Relaxed structures: Pm-3m ZrIr3(100) on I4/mcm Ir3Si(101)

5 cells of ZrIr3(100) on 3 of Ir3Si(101), with [011] along [11-1]; the film is strained by +0.3% and −4.2% in the plane and +1.8% along its normal. The learned potential PET-MAD placed the film on the substrate, for up to three pairs of terminations. DFT then relaxed up to 6 Å on each side of the interface, with the rest of the substrate held and the rest of the film rigid, and the same atoms of each slab alone.

The interface (99 Ir, 18 Si and 15 Zr atoms), relaxed in r2SCAN+rVV10:
132
Lattice="-2.6138 4.7622 0 -13.069 -4.7622 0 0 0 38.4" pbc="T T F"
Ir -11.449 -3.446 7.555
Si -12.938 -0.764 7.611
Si -7.711 -0.764 7.611
Si -2.483 -0.764 7.611
Ir -8.835 1.317 7.555
Ir -3.608 1.316 7.555
Ir -10.529 -0.744 7.717
Ir -5.301 -0.744 7.717
Ir -2.688 4.018 7.717
Ir -14.066 -2.895 7.893
Ir -8.838 -2.895 7.893
Ir -6.224 1.867 7.893
Ir -12.097 -1.886 9.618
Ir -6.869 -1.886 9.618
Ir -4.255 2.876 9.618
Si -13.07 -4.084 9.742
Si -10.457 0.678 9.742
Si -5.229 0.678 9.742
Ir -13.046 0.681 9.895
Ir -7.819 0.681 9.895
Ir -2.591 0.681 9.895
Ir -14.694 -1.511 10.125
Ir -9.467 -1.511 10.125
Ir -4.239 -1.511 10.125
Ir -11.401 -0.413 11.731
Ir -6.174 -0.413 11.731
Ir -3.56 4.349 11.731
Ir -13.066 -2.62 12.047
Si -10.464 -2.633 12.024
Ir -7.839 -2.62 12.047
Si -7.851 2.13 12.024
Ir -5.225 2.142 12.047
Si -2.623 2.13 12.024
Ir -14.033 -0.07 12.309
Ir -8.805 -0.07 12.309
Ir -3.577 -0.07 12.309
Ir -12.105 0.987 13.92
Ir -6.878 0.987 13.92
Ir -1.65 0.987 13.92
Si -13.102 -1.196 14.247
Ir -10.437 -1.203 14.216
Si -7.862 -1.234 14.172
Ir -5.203 -1.197 14.172
Si -5.22 3.569 14.209
Ir -2.58 3.568 14.226
Ir -12.111 -3.368 14.508
Ir -9.493 1.38 14.469
Ir -4.245 1.397 14.489
Ir -8.78 -2.39 16.133
Ir -6.183 2.399 16.087
Ir -14.014 -2.369 16.185
Ir -7.894 0.179 16.318
Ir -13.129 0.227 16.423
Si -10.361 0.23 16.437
Si -5.103 0.257 16.441
Ir -2.659 0.25 16.39
Si -12.949 -4.513 16.523
Ir -6.163 -1.854 16.581
Ir -11.396 -1.893 16.697
Ir -3.539 2.893 16.698
Si -7.737 1.548 18.202
Ir -9.383 -1.025 18.403
Ir -4.257 -1.035 18.429
Si -10.589 -3.094 18.603
Ir -14.602 -0.955 18.572
Ir -10.111 1.592 18.62
Ir -5.124 1.665 18.562
Si -2.702 1.684 18.599
Ir -12.986 -3.133 18.703
Ir -11.946 -0.331 18.824
Ir -6.83 -0.521 18.901
Ir -1.738 -0.475 18.866
Ir -11.127 -3.978 20.817
Zr -8.856 -2.429 20.872
Ir -10.17 -0.055 20.884
Zr -4.122 0.444 20.851
Zr -7.819 1.359 20.892
Ir -1.733 1.735 20.86
Ir -5.423 2.84 20.913
Zr -12.48 -1.619 21.009
Zr -2.973 4.162 21.044
Ir -6.478 -1.015 21.201
Ir -10.63 -2.028 22.92
Ir -4.598 -1.525 22.914
Ir -8.349 -0.55 22.908
Ir -2.288 -0.086 22.922
Ir -11.958 0.37 22.903
Ir -5.938 0.889 22.911
Ir -9.622 1.795 22.925
Ir -3.592 2.258 22.904
Ir -12.964 -3.484 22.96
Ir -14.27 -1.107 22.973
Zr -3.068 4.161 24.946
Ir -11.16 -3.939 24.962
Zr -8.819 -2.501 24.953
Zr -12.453 -1.546 24.953
Ir -6.466 -1.057 24.951
Ir -10.117 -0.116 24.961
Zr -4.109 0.372 24.953
Zr -7.77 1.331 24.951
Ir -1.752 1.785 24.963
Ir -5.412 2.754 24.963
Ir -12.993 -3.446 26.969
Ir -10.642 -2.017 26.957
Ir -4.629 -1.541 26.969
Ir -14.302 -1.065 26.957
Ir -8.289 -0.589 26.969
Ir -2.278 -0.112 26.957
Ir -11.948 0.364 26.969
Ir -5.937 0.84 26.957
Ir -9.597 1.793 26.957
Ir -3.584 2.269 26.969
Ir -11.164 -3.92 28.983
Zr -8.811 -2.49 28.953
Zr -12.47 -1.538 28.953
Ir -6.459 -1.063 28.983
Ir -10.119 -0.11 28.983
Zr -4.106 0.367 28.953
Zr -7.766 1.32 28.953
Ir -1.755 1.795 28.983
Ir -5.414 2.747 28.983
Zr -3.061 4.177 28.953
Ir -12.992 -3.444 30.888
Ir -10.64 -2.02 30.883
Ir -4.628 -1.539 30.888
Ir -14.3 -1.067 30.883
Ir -8.287 -0.587 30.888
Ir -2.276 -0.115 30.883
Ir -11.947 0.366 30.888
Ir -5.935 0.838 30.883
Ir -9.595 1.79 30.883
Ir -3.582 2.271 30.888

The strained slab of Pm-3m ZrIr3(100) alone (45 Ir and 15 Zr atoms), relaxed in r2SCAN+rVV10:
60
Lattice="-2.6138 4.7622 0 -13.069 -4.7622 0 0 0 23.04" pbc="T T F"
Zr -8.785 -2.527 6.542
Zr -12.444 -1.575 6.542
Zr -4.08 0.33 6.542
Zr -7.739 1.283 6.542
Zr -3.035 4.14 6.542
Ir -11.137 -3.956 6.615
Ir -6.432 -1.099 6.615
Ir -10.092 -0.147 6.615
Ir -1.728 1.758 6.615
Ir -5.387 2.711 6.615
Ir -10.615 -2.051 8.546
Ir -14.274 -1.099 8.546
Ir -2.25 -0.146 8.546
Ir -5.91 0.806 8.546
Ir -9.569 1.759 8.546
Ir -12.967 -3.48 8.554
Ir -4.603 -1.575 8.554
Ir -8.262 -0.623 8.554
Ir -11.922 0.33 8.554
Ir -3.558 2.235 8.554
Ir -11.137 -3.956 10.56
Zr -8.785 -2.527 10.563
Zr -12.444 -1.575 10.563
Ir -6.432 -1.099 10.56
Ir -10.092 -0.146 10.56
Zr -4.08 0.33 10.563
Zr -7.739 1.283 10.563
Ir -1.728 1.759 10.56
Ir -5.387 2.711 10.56
Zr -3.035 4.14 10.563
Ir -12.966 -3.48 12.573
Ir -10.615 -2.051 12.561
Ir -4.602 -1.575 12.573
Ir -14.275 -1.099 12.561
Ir -8.262 -0.623 12.573
Ir -2.251 -0.146 12.561
Ir -11.921 0.33 12.573
Ir -5.91 0.806 12.561
Ir -9.57 1.759 12.561
Ir -3.557 2.235 12.573
Ir -11.137 -3.954 14.587
Zr -8.784 -2.524 14.557
Zr -12.443 -1.572 14.557
Ir -6.432 -1.097 14.587
Ir -10.092 -0.144 14.587
Zr -4.079 0.333 14.557
Zr -7.739 1.286 14.557
Ir -1.728 1.761 14.587
Ir -5.387 2.713 14.587
Zr -3.034 4.143 14.557
Ir -12.965 -3.478 16.492
Ir -10.613 -2.054 16.487
Ir -4.601 -1.573 16.492
Ir -14.273 -1.101 16.487
Ir -8.26 -0.621 16.492
Ir -2.249 -0.149 16.487
Ir -11.92 0.332 16.492
Ir -5.908 0.804 16.487
Ir -9.568 1.756 16.487
Ir -3.555 2.237 16.492

The interface (99 Ir, 18 Si and 15 Zr atoms), relaxed in r2SCAN+rVV10:
132
Lattice="-2.6138 4.7622 0 -13.069 -4.7622 0 0 0 38.4" pbc="T T F"
Ir -11.449 -3.446 7.569
Si -12.938 -0.764 7.625
Si -7.711 -0.764 7.625
Si -2.483 -0.764 7.625
Ir -8.835 1.317 7.569
Ir -3.608 1.316 7.569
Ir -10.529 -0.744 7.731
Ir -5.301 -0.744 7.731
Ir -2.688 4.018 7.731
Ir -14.066 -2.895 7.907
Ir -8.838 -2.895 7.907
Ir -6.224 1.867 7.907
Ir -12.097 -1.886 9.632
Ir -6.869 -1.886 9.632
Ir -4.255 2.876 9.632
Si -13.07 -4.084 9.756
Si -10.457 0.678 9.756
Si -5.229 0.678 9.756
Ir -13.046 0.681 9.909
Ir -7.819 0.681 9.909
Ir -2.591 0.681 9.909
Ir -14.694 -1.511 10.139
Ir -9.467 -1.511 10.139
Ir -4.239 -1.511 10.139
Ir -11.401 -0.413 11.745
Ir -6.174 -0.413 11.745
Ir -3.56 4.349 11.745
Si -10.464 -2.633 12.038
Si -7.851 2.13 12.038
Si -2.623 2.13 12.038
Ir -13.066 -2.62 12.061
Ir -7.839 -2.62 12.061
Ir -5.225 2.142 12.061
Ir -14.033 -0.07 12.324
Ir -8.805 -0.07 12.324
Ir -3.577 -0.07 12.324
Ir -12.105 0.987 13.934
Ir -6.878 0.987 13.934
Ir -1.65 0.987 13.934
Si -13.085 -1.194 14.219
Ir -10.428 -1.194 14.201
Si -5.265 3.553 14.25
Ir -2.607 3.557 14.216
Si -7.856 -1.18 14.257
Ir -5.2 -1.196 14.26
Ir -12.103 -3.368 14.465
Ir -9.474 1.411 14.502
Ir -4.279 1.371 14.52
Ir -14.021 -2.386 16.102
Ir -8.798 -2.367 16.153
Ir -6.19 2.393 16.192
Si -13.013 -4.561 16.364
Ir -13.135 0.238 16.364
Si -10.384 0.236 16.366
Ir -2.674 0.224 16.439
Ir -7.862 0.253 16.424
Si -5.143 0.231 16.548
Ir -11.41 -1.897 16.613
Ir -3.569 2.84 16.66
Ir -6.172 -1.9 16.769
Ir -9.518 -0.874 18.331
Ir -14.641 -1.032 18.351
Ir -12.868 -3.178 18.515
Si -10.479 -3.078 18.491
Si -2.624 1.642 18.548
Ir -4.171 -0.985 18.581
Ir -5.048 1.63 18.622
Ir -10.492 1.659 18.632
Ir -12.154 -0.505 18.761
Ir -1.526 -0.461 18.808
Si -8.079 1.708 18.754
Ir -6.973 -0.371 18.908
Ir -13.897 -2.367 20.748
Ir -15.198 0.032 20.71
Ir -9.058 0.335 20.703
Ir -3.163 0.702 20.661
Ir -10.102 -3.51 20.809
Ir -6.688 1.744 20.777
Ir -7.729 -1.992 20.922
Ir -5.415 -0.63 20.948
Ir -11.338 -1.115 20.961
Ir -4.381 3.129 20.982
Ir -11.958 -2.978 22.78
Zr -13.296 -0.606 22.803
Zr -1.256 0.386 22.815
Ir -10.874 0.785 22.801
Ir -2.576 2.723 22.805
Zr -9.535 -1.593 22.886
Ir -3.558 -1.153 22.85
Ir -7.254 -0.104 22.851
Zr -4.889 1.21 22.911
Zr -8.556 2.252 22.861
Ir -10.122 -3.488 24.833
Ir -13.773 -2.517 24.832
Ir -11.437 -1.101 24.847
Ir -15.098 -0.141 24.836
Ir -7.766 -2.056 24.86
Ir -5.417 -0.625 24.865
Ir -9.082 0.328 24.863
Ir -3.05 0.815 24.861
Ir -6.715 1.761 24.873
Ir -4.362 3.195 24.867
Zr -9.598 -1.572 26.842
Zr -13.258 -0.62 26.842
Zr -1.234 0.333 26.842
Zr -4.894 1.285 26.842
Zr -8.553 2.238 26.842
Ir -11.95 -3.001 26.875
Ir -3.586 -1.096 26.875
Ir -7.245 -0.143 26.875
Ir -10.904 0.809 26.875
Ir -2.54 2.714 26.875
Ir -10.117 -3.48 28.881
Ir -13.776 -2.527 28.881
Ir -7.766 -2.049 28.868
Ir -11.425 -1.096 28.868
Ir -5.412 -0.622 28.881
Ir -15.085 -0.144 28.868
Ir -9.072 0.33 28.881
Ir -3.061 0.809 28.868
Ir -6.72 1.761 28.868
Ir -4.367 3.187 28.881
Ir -11.947 -3.004 30.813
Ir -3.583 -1.099 30.813
Ir -7.242 -0.147 30.813
Ir -10.901 0.806 30.813
Ir -2.537 2.711 30.813
Zr -9.596 -1.574 30.881
Zr -13.255 -0.621 30.881
Zr -1.232 0.331 30.881
Zr -4.891 1.284 30.881
Zr -8.55 2.236 30.881

The strained slab of Pm-3m ZrIr3(100) alone (45 Ir and 15 Zr atoms), relaxed in r2SCAN+rVV10:
60
Lattice="-2.6138 4.7622 0 -13.069 -4.7622 0 0 0 23.04" pbc="T T F"
Ir -10.117 -3.48 6.512
Ir -13.776 -2.527 6.512
Ir -7.764 -2.051 6.514
Ir -11.424 -1.099 6.515
Ir -5.412 -0.622 6.512
Ir -15.084 -0.146 6.515
Ir -9.072 0.33 6.512
Ir -3.061 0.806 6.514
Ir -6.719 1.759 6.514
Ir -4.366 3.188 6.512
Zr -9.594 -1.575 8.444
Zr -13.254 -0.622 8.444
Zr -1.23 0.331 8.444
Zr -4.889 1.283 8.444
Zr -8.549 2.235 8.444
Ir -11.947 -3.003 8.466
Ir -3.583 -1.099 8.466
Ir -7.242 -0.146 8.466
Ir -10.901 0.806 8.466
Ir -2.537 2.711 8.466
Ir -10.117 -3.48 10.459
Ir -13.776 -2.527 10.459
Ir -7.765 -2.051 10.465
Ir -11.424 -1.098 10.465
Ir -5.412 -0.622 10.459
Ir -15.083 -0.146 10.465
Ir -9.071 0.33 10.459
Ir -3.06 0.807 10.465
Ir -6.719 1.759 10.465
Ir -4.367 3.188 10.459
Ir -11.947 -3.003 12.487
Zr -9.595 -1.574 12.453
Ir -3.582 -1.098 12.487
Zr -13.255 -0.622 12.453
Ir -7.242 -0.146 12.487
Zr -1.231 0.331 12.453
Ir -10.901 0.807 12.487
Zr -4.89 1.283 12.453
Zr -8.55 2.235 12.453
Ir -2.537 2.712 12.487
Ir -10.114 -3.482 14.492
Ir -13.773 -2.53 14.492
Ir -7.763 -2.051 14.479
Ir -11.422 -1.098 14.479
Ir -5.409 -0.625 14.492
Ir -15.081 -0.146 14.479
Ir -9.068 0.328 14.492
Ir -3.058 0.806 14.479
Ir -6.717 1.759 14.479
Ir -4.364 3.185 14.492
Ir -11.944 -3.006 16.425
Ir -3.579 -1.102 16.425
Ir -7.239 -0.149 16.425
Ir -10.898 0.803 16.425
Ir -2.534 2.708 16.425
Zr -9.593 -1.576 16.492
Zr -13.252 -0.623 16.492
Zr -1.229 0.329 16.492
Zr -4.888 1.281 16.492
Zr -8.547 2.234 16.492
